Relaxed structures: FrK2TaO4

In FrK2TaO4, every K atom was replaced by Na, Rb, Cs or Tl. Each began in the structure of FrK2TaO4, and the atoms and the lattice relaxed within its symmetry.

FrK2TaO4 (I-42m), relaxed in PBEsol (our DFT code):
{"group": "I-42m", "cell": {"a": 6.485, "c": 8.212}, "sites": [["Fr", "2a", 0, 0, 0], ["K", "4d", 0, 0.5, 0.25], ["O", "8i", 0.1671, 0.1671, 0.3715], ["Ta", "2b", 0, 0, 0.5]]}

FrK2TaO4 (I-42m), relaxed in r2SCAN (our DFT code):
{"group": "I-42m", "cell": {"a": 6.529, "c": 8.264}, "sites": [["Fr", "2a", 0, 0, 0], ["K", "4d", 0, 0.5, 0.25], ["O", "8i", 0.1655, 0.1655, 0.3719], ["Ta", "2b", 0, 0, 0.5]]}

FrK2TaO4 (I-42m), relaxed in LDA (VASP):
{"group": "I-42m", "cell": {"a": 6.392, "c": 7.997}, "sites": [["Fr", "2a", 0, 0, 0], ["K", "4d", 0, 0.5, 0.25], ["O", "8i", 0.1691, 0.1691, 0.3682], ["Ta", "2b", 0, 0, 0.5]]}

FrK2TaO4 (I-42m), relaxed in MS1 (VASP):
{"group": "I-42m", "cell": {"a": 6.552, "c": 8.461}, "sites": [["Fr", "2a", 0, 0, 0], ["K", "4d", 0, 0.5, 0.25], ["O", "8i", 0.1655, 0.1655, 0.3749], ["Ta", "2b", 0, 0, 0.5]]}

FrK2TaO4 (I-42m), relaxed in HISS (our DFT code):
{"group": "I-42m", "cell": {"a": 6.503, "c": 8.345}, "sites": [["Fr", "2a", 0, 0, 0], ["K", "4d", 0, 0.5, 0.25], ["O", "8i", 0.1651, 0.1651, 0.3741], ["Ta", "2b", 0, 0, 0.5]]}

FrNa2TaO4 (I-42m), relaxed in PBEsol (our DFT code):
{"group": "I-42m", "cell": {"a": 6.031, "c": 8.034}, "sites": [["Fr", "2a", 0, 0, 0], ["Na", "4d", 0, 0.5, 0.25], ["O", "8i", 0.1762, 0.1762, 0.3635], ["Ta", "2b", 0, 0, 0.5]]}

FrNa2TaO4 (I-42m), relaxed in r2SCAN (our DFT code):
{"group": "I-42m", "cell": {"a": 6.051, "c": 8.098}, "sites": [["Fr", "2a", 0, 0, 0], ["Na", "4d", 0, 0.5, 0.25], ["O", "8i", 0.175, 0.175, 0.3639], ["Ta", "2b", 0, 0, 0.5]]}

FrNa2TaO4 (I-42m), relaxed in LDA (VASP):
{"group": "I-42m", "cell": {"a": 5.94, "c": 7.873}, "sites": [["Fr", "2a", 0, 0, 0], ["Na", "4d", 0, 0.5, 0.25], ["O", "8i", 0.1781, 0.1781, 0.3602], ["Ta", "2b", 0, 0, 0.5]]}

FrNa2TaO4 (I-42m), relaxed in MS1 (VASP):
{"group": "I-42m", "cell": {"a": 6.05, "c": 8.215}, "sites": [["Fr", "2a", 0, 0, 0], ["Na", "4d", 0, 0.5, 0.25], ["O", "8i", 0.1756, 0.1756, 0.3657], ["Ta", "2b", 0, 0, 0.5]]}

FrNa2TaO4 (I-42m), relaxed in HISS (our DFT code):
{"group": "I-42m", "cell": {"a": 6.042, "c": 8.107}, "sites": [["Fr", "2a", 0, 0, 0], ["Na", "4d", 0, 0.5, 0.25], ["O", "8i", 0.1744, 0.1744, 0.3655], ["Ta", "2b", 0, 0, 0.5]]}

FrRb2TaO4 (I-42m), relaxed in PBEsol (our DFT code):
{"group": "I-42m", "cell": {"a": 6.778, "c": 8.136}, "sites": [["Fr", "2a", 0, 0, 0], ["O", "8i", 0.1597, 0.1597, 0.3699], ["Rb", "4d", 0, 0.5, 0.25], ["Ta", "2b", 0, 0, 0.5]]}

FrRb2TaO4 (I-42m), relaxed in LDA (VASP):
{"group": "I-42m", "cell": {"a": 6.673, "c": 7.948}, "sites": [["Fr", "2a", 0, 0, 0], ["O", "8i", 0.1622, 0.1622, 0.3677], ["Rb", "4d", 0, 0.5, 0.25], ["Ta", "2b", 0, 0, 0.5]]}

FrRb2TaO4 (I-42m), relaxed in MS1 (VASP):
{"group": "I-42m", "cell": {"a": 6.862, "c": 8.374}, "sites": [["Fr", "2a", 0, 0, 0], ["O", "8i", 0.1582, 0.1582, 0.3736], ["Rb", "4d", 0, 0.5, 0.25], ["Ta", "2b", 0, 0, 0.5]]}

FrRb2TaO4 (I-42m), relaxed in HISS (our DFT code):
{"group": "I-42m", "cell": {"a": 6.798, "c": 8.275}, "sites": [["Fr", "2a", 0, 0, 0], ["O", "8i", 0.158, 0.158, 0.3731], ["Rb", "4d", 0, 0.5, 0.25], ["Ta", "2b", 0, 0, 0.5]]}

FrCs2TaO4 (I-42m), relaxed in HSE06 (our DFT code):
{"group": "I-42m", "cell": {"a": 7.237, "c": 8.186}, "sites": [["Cs", "4d", 0, 0.5, 0.25], ["Fr", "2a", 0, 0, 0], ["O", "8i", 0.1482, 0.1482, 0.3694], ["Ta", "2b", 0, 0, 0.5]]}

FrCs2TaO4 (I-42m), relaxed in PBEsol (our DFT code):
{"group": "I-42m", "cell": {"a": 7.146, "c": 8.002}, "sites": [["Cs", "4d", 0, 0.5, 0.25], ["Fr", "2a", 0, 0, 0], ["O", "8i", 0.1506, 0.1506, 0.3662], ["Ta", "2b", 0, 0, 0.5]]}

FrCs2TaO4 (I-42m), relaxed in r2SCAN (our DFT code):
{"group": "I-42m", "cell": {"a": 7.218, "c": 8.101}, "sites": [["Cs", "4d", 0, 0.5, 0.25], ["Fr", "2a", 0, 0, 0], ["O", "8i", 0.1492, 0.1492, 0.3683], ["Ta", "2b", 0, 0, 0.5]]}

FrCs2TaO4 (I-42m), relaxed in LDA (VASP):
{"group": "I-42m", "cell": {"a": 7.043, "c": 7.836}, "sites": [["Cs", "4d", 0, 0.5, 0.25], ["Fr", "2a", 0, 0, 0], ["O", "8i", 0.1527, 0.1527, 0.3642], ["Ta", "2b", 0, 0, 0.5]]}

FrCs2TaO4 (I-42m), relaxed in MS1 (VASP):
{"group": "I-42m", "cell": {"a": 7.271, "c": 8.198}, "sites": [["Cs", "4d", 0, 0.5, 0.25], ["Fr", "2a", 0, 0, 0], ["O", "8i", 0.1483, 0.1483, 0.3692], ["Ta", "2b", 0, 0, 0.5]]}

FrCs2TaO4 (I-42m), relaxed in HISS (our DFT code):
{"group": "I-42m", "cell": {"a": 7.206, "c": 8.105}, "sites": [["Cs", "4d", 0, 0.5, 0.25], ["Fr", "2a", 0, 0, 0], ["O", "8i", 0.1481, 0.1481, 0.3686], ["Ta", "2b", 0, 0, 0.5]]}

FrTl2TaO4 (I-42m), relaxed in PBEsol (our DFT code):
{"group": "I-42m", "cell": {"a": 6.625, "c": 8.124}, "sites": [["Fr", "2a", 0, 0, 0], ["O", "8i", 0.1632, 0.1632, 0.3694], ["Ta", "2b", 0, 0, 0.5], ["Tl", "4d", 0, 0.5, 0.25]]}

FrTl2TaO4 (I-42m), relaxed in r2SCAN (our DFT code):
{"group": "I-42m", "cell": {"a": 6.677, "c": 8.229}, "sites": [["Fr", "2a", 0, 0, 0], ["O", "8i", 0.1618, 0.1618, 0.3711], ["Ta", "2b", 0, 0, 0.5], ["Tl", "4d", 0, 0.5, 0.25]]}

FrTl2TaO4 (I-42m), relaxed in LDA (VASP):
{"group": "I-42m", "cell": {"a": 6.539, "c": 7.929}, "sites": [["Fr", "2a", 0, 0, 0], ["O", "8i", 0.1652, 0.1652, 0.3668], ["Ta", "2b", 0, 0, 0.5], ["Tl", "4d", 0, 0.5, 0.25]]}

FrTl2TaO4 (I-42m), relaxed in MS1 (VASP):
{"group": "I-42m", "cell": {"a": 6.681, "c": 8.417}, "sites": [["Fr", "2a", 0, 0, 0], ["O", "8i", 0.162, 0.162, 0.3734], ["Ta", "2b", 0, 0, 0.5], ["Tl", "4d", 0, 0.5, 0.25]]}

FrTl2TaO4 (I-42m), relaxed in HISS (our DFT code):
{"group": "I-42m", "cell": {"a": 6.682, "c": 8.242}, "sites": [["Fr", "2a", 0, 0, 0], ["O", "8i", 0.1603, 0.1603, 0.3717], ["Ta", "2b", 0, 0, 0.5], ["Tl", "4d", 0, 0.5, 0.25]]}

FrRb2TaO4 (I-42m), held on the lattice of FrK2TaO4, relaxed in HSE06 (our DFT code):
{"group": "I-42m", "cell": {"a": 6.524, "c": 8.463}, "sites": [["Fr", "2a", 0, 0, 0], ["O", "8i", 0.166, 0.166, 0.378], ["Rb", "4d", 0, 0.5, 0.25], ["Ta", "2b", 0, 0, 0.5]]}

FrRb2TaO4 (I-42m), held on the lattice of FrK2TaO4, relaxed in PBEsol (our DFT code):
{"group": "I-42m", "cell": {"a": 6.485, "c": 8.21}, "sites": [["Fr", "2a", 0, 0, 0], ["O", "8i", 0.1677, 0.1677, 0.3743], ["Rb", "4d", 0, 0.5, 0.25], ["Ta", "2b", 0, 0, 0.5]]}

FrRb2TaO4 (I-42m), held on the lattice of FrK2TaO4, relaxed in r2SCAN (our DFT code):
{"group": "I-42m", "cell": {"a": 6.531, "c": 8.259}, "sites": [["Fr", "2a", 0, 0, 0], ["O", "8i", 0.1662, 0.1662, 0.375], ["Rb", "4d", 0, 0.5, 0.25], ["Ta", "2b", 0, 0, 0.5]]}

FrRb2TaO4 (I-42m), held on the lattice of FrK2TaO4, relaxed in LDA (VASP):
{"group": "I-42m", "cell": {"a": 6.391, "c": 8.002}, "sites": [["Fr", "2a", 0, 0, 0], ["O", "8i", 0.1702, 0.1702, 0.3723], ["Rb", "4d", 0, 0.5, 0.25], ["Ta", "2b", 0, 0, 0.5]]}

FrRb2TaO4 (I-42m), held on the lattice of FrK2TaO4, relaxed in MS1 (VASP):
{"group": "I-42m", "cell": {"a": 6.543, "c": 8.494}, "sites": [["Fr", "2a", 0, 0, 0], ["O", "8i", 0.1666, 0.1666, 0.3784], ["Rb", "4d", 0, 0.5, 0.25], ["Ta", "2b", 0, 0, 0.5]]}

FrRb2TaO4 (I-42m), held on the lattice of FrK2TaO4, relaxed in HISS (our DFT code):
{"group": "I-42m", "cell": {"a": 6.499, "c": 8.362}, "sites": [["Fr", "2a", 0, 0, 0], ["O", "8i", 0.166, 0.166, 0.3772], ["Rb", "4d", 0, 0.5, 0.25], ["Ta", "2b", 0, 0, 0.5]]}
